Relaxed point defects in Fe5CoGe6 (P2/m)

Each is one defect in a periodic cell, named by the atoms that it adds and removes. Nearby atoms may have rearranged, and its site needn't be the most stable one. Unless it was free, the lattice is the bulk crystal's, which may come from another functional.

One Co vacancy (Co3Fe20Ge24, net moment 1.2 μB), relaxed in r2SCAN:
47
Lattice="-5.0253 8.087 0.0001 5.0253 8.087 -0.0001 -4.9049 0 -8.5422" pbc="T T T"
Fe -2.406 8.087 -8.527
Ge -6.177 6.072 -7.795
Ge -1.144 6.07 -7.813
Ge -6.177 10.102 -7.795
Ge -1.144 10.104 -7.813
Fe -6.109 4.032 -6.417
Ge -3.631 4.05 -6.351
Fe -6.182 8.087 -6.396
Fe -1.104 8.087 -6.414
Fe -6.109 12.142 -6.417
Ge -3.631 12.124 -6.351
Ge -8.619 8.087 -6.309
Ge -3.67 8.087 -6.319
Ge -6.255 6.079 -4.939
Ge -1.196 6.068 -4.933
Ge -6.255 10.095 -4.939
Ge -1.196 10.106 -4.933
Fe -4.965 4.044 -4.271
Co -2.452 3.99 -4.271
Fe 0.06 4.044 -4.271
Co -2.452 8.087 -4.271
Fe 0.135 8.087 -4.311
Co -2.452 12.185 -4.271
Fe -5.04 8.087 -4.231
Ge -3.709 6.068 -3.609
Ge 1.35 6.079 -3.604
Ge -3.709 10.106 -3.609
Ge 1.35 10.095 -3.604
Ge -1.274 4.05 -2.191
Ge -1.235 8.087 -2.223
Ge 3.714 8.087 -2.233
Ge -1.274 12.124 -2.191
Fe 1.205 4.032 -2.125
Fe -3.801 8.087 -2.128
Fe 1.277 8.087 -2.146
Fe 1.205 12.142 -2.125
Ge -3.761 6.07 -0.729
Ge 1.272 6.072 -0.747
Ge -3.761 10.104 -0.729
Ge 1.272 10.102 -0.747
Fe 0 0 0
Fe -2.513 4.044 0
Fe 0 4.045 0
Fe 2.513 4.044 0
Fe -2.499 8.087 -0.016
Fe 0 8.087 0
Fe 0 12.129 0

One Fe vacancy (Co4Fe19Ge24, net moment 2.3 μB), relaxed in r2SCAN:
47
Lattice="-5.0253 8.087 0.0001 5.0253 8.087 -0.0001 -4.9049 0 -8.5422" pbc="T T T"
Ge -6.181 6.071 -7.814
Ge -1.134 6.074 -7.797
Ge -6.181 10.103 -7.814
Ge -1.134 10.101 -7.797
Fe -6.125 4.048 -6.413
Fe -6.135 8.087 -6.408
Fe -1.067 8.087 -6.414
Fe -6.125 12.126 -6.413
Ge -3.625 4.063 -6.348
Ge -3.627 8.087 -6.338
Ge 1.345 8.087 -6.302
Ge -3.625 12.111 -6.348
Ge -6.247 6.065 -4.925
Ge -1.144 6.118 -4.926
Ge -6.247 10.109 -4.925
Ge -1.144 10.056 -4.926
Co -2.452 4.044 -4.271
Fe 0.06 4.069 -4.271
Fe -4.965 8.087 -4.271
Co 2.517 8.087 -4.293
Co -2.452 12.131 -4.271
Fe 0.06 12.105 -4.271
Co -2.396 8.087 -4.249
Ge -3.683 6.065 -3.617
Ge 1.264 6.118 -3.616
Ge -3.683 10.109 -3.617
Ge 1.264 10.056 -3.616
Ge -1.28 4.024 -2.194
Ge -1.225 8.087 -2.241
Ge 3.748 8.087 -2.204
Ge -1.28 12.15 -2.194
Fe 1.22 4.039 -2.129
Fe -3.795 8.087 -2.134
Fe 1.187 8.087 -2.128
Fe 1.22 12.135 -2.129
Ge -3.749 6.071 -0.728
Ge 1.255 6.074 -0.746
Ge -3.749 10.103 -0.728
Ge 1.255 10.101 -0.746
Fe 0 4.044 0
Fe 2.513 4.053 0
Fe -5.021 8.087 -0.001
Fe -2.513 8.087 0
Fe -0.005 8.087 0.001
Fe 2.513 8.087 0
Fe 0 12.131 0
Fe 2.513 12.121 0

One Ge vacancy (Co4Fe20Ge23), relaxed in r2SCAN:
47
Lattice="-5.0253 8.087 0.0001 5.0253 8.087 -0.0001 -4.9049 0 -8.5422" pbc="T T T"
Fe -4.899 8.081 -8.531
Fe -4.899 12.136 -8.531
Ge -6.166 6.065 -7.815
Ge -1.141 6.065 -7.815
Ge -6.152 10.109 -7.81
Ge -1.173 10.109 -7.807
Fe -6.096 4.033 -6.408
Fe -6.121 8.105 -6.406
Fe -1.071 8.097 -6.408
Fe -6.122 12.112 -6.406
Ge -3.612 0.063 -6.34
Ge -3.612 3.979 -6.34
Ge -3.625 8.122 -6.349
Ge -3.625 12.096 -6.349
Ge -6.232 6.052 -4.967
Ge -1.207 6.078 -4.967
Ge -1.184 10.108 -4.899
Ge -6.479 10.108 -4.822
Fe -4.942 4.01 -4.278
Co -2.465 4.182 -4.288
Fe -4.982 8.112 -4.276
Co -2.452 8.081 -4.27
Fe 0.083 8.119 -4.279
Fe -4.982 12.105 -4.276
Co -2.452 12.136 -4.27
Co -2.466 16.035 -4.288
Ge 1.303 6.049 -3.579
Ge -3.723 6.081 -3.579
Ge -3.717 10.108 -3.615
Ge -1.303 3.999 -2.219
Ge 3.722 8.131 -2.22
Ge -1.251 8.153 -2.199
Ge -1.251 12.064 -2.199
Fe 1.208 4.038 -2.126
Fe -3.817 8.092 -2.126
Fe 1.231 8.106 -2.137
Fe 1.231 12.111 -2.137
Ge 1.254 10.109 -0.79
Ge -3.76 6.073 -0.715
Ge 1.265 6.058 -0.715
Ge -3.746 10.109 -0.735
Fe -0.004 0.013 -0.006
Fe -2.509 4.044 -0.011
Fe -0.004 4.03 -0.006
Fe -2.509 8.093 -0.007
Fe 2.516 8.087 -0.011
Fe -2.509 12.124 -0.007
